Crystal record: CoAlSi (P4/nmm)

This crystal was built from CoAlGe (P4/nmm; itself a constructed crystal) by replacing Ge by Si.

VASP relaxed the cell in PBEsol, with PBE PAW potentials (Al, Si, Co), a 500 eV cutoff, Gaussian smearing of 0.1 eV. A copy was also relaxed with the machine-learned potential PET-OMat-S and SOGGA11 (VASP).

Computing times, on virtual CPUs of a shared Intel Xeon server
Method | k-points | One run
PBEsol (VASP) | 9×9×7 | not given
SOGGA11 (VASP) | 9×9×7 | not given
r2SCAN (GPAW) | 9×9×7 | 87 s on 4 CPUs
PET-OMat-S | n/a | under 1 s on 1 CPU
PBEsol+DMFT (w2dynamics) | 10×10×6 | not given
One run is the wall time to compute the 6-atom cell from scratch, at fixed geometry with those k-points, plus any analysis of its bands, orbitals and charges, which differs between methods. DMFT's k-points and times are for primitive cells, which can have fewer atoms, and one run covers its bands and all the iterations of its loop.

The properties listed below are for a state with no moment on Co. SOGGA11 is a GGA of the Minnesota family, which keeps the gradient expansion to second order and was otherwise fitted to molecules. The density of states is a broadened average over interpolated bands, and can be 20% or more from the value at the Fermi level itself.

{"space_group": "P4/nmm (No. 129, origin choice 1)", "abc_angstrom": [3.786, 3.786, 5.452], "angles": [90, 90, 90], "sites": [["Al", "2c", 0.5, 0, 0.2978], ["Co", "2a", 0, 0, 0], ["Si", "2c", 0, 0.5, 0.2486]]}

Property | Method and value
Formation energy (eV/atom) | PBEsol gives −0.522, PET-OMat-S gives −0.481, SOGGA11 gives −0.471
Volume per atom (Å³) | PBEsol gives 13.02, PET-OMat-S gives 13.40, SOGGA11 gives 13.82
Bulk modulus (GPa) | PET-OMat-S gives 144
Density of states within 0.4 eV of E_F (states/eV per atom) | PBEsol gives 0.52, SOGGA11 gives 0.57

It has no band gap in PBEsol, and the states at the Fermi level are mainly Co d. Dynamical mean-field theory (PBEsol+DMFT in w2dynamics; U = 7.3 eV and J = 0.88 eV on Co d) describes the paramagnet at 600 K. Such results depend on U and J. The paramagnet is a Fermi liquid. It has a mass enhancement of 1.3 and no large unscreened d moment.

At 0 K, PET-OMat-S finds no imaginary vibration in a supercell of 48 atoms.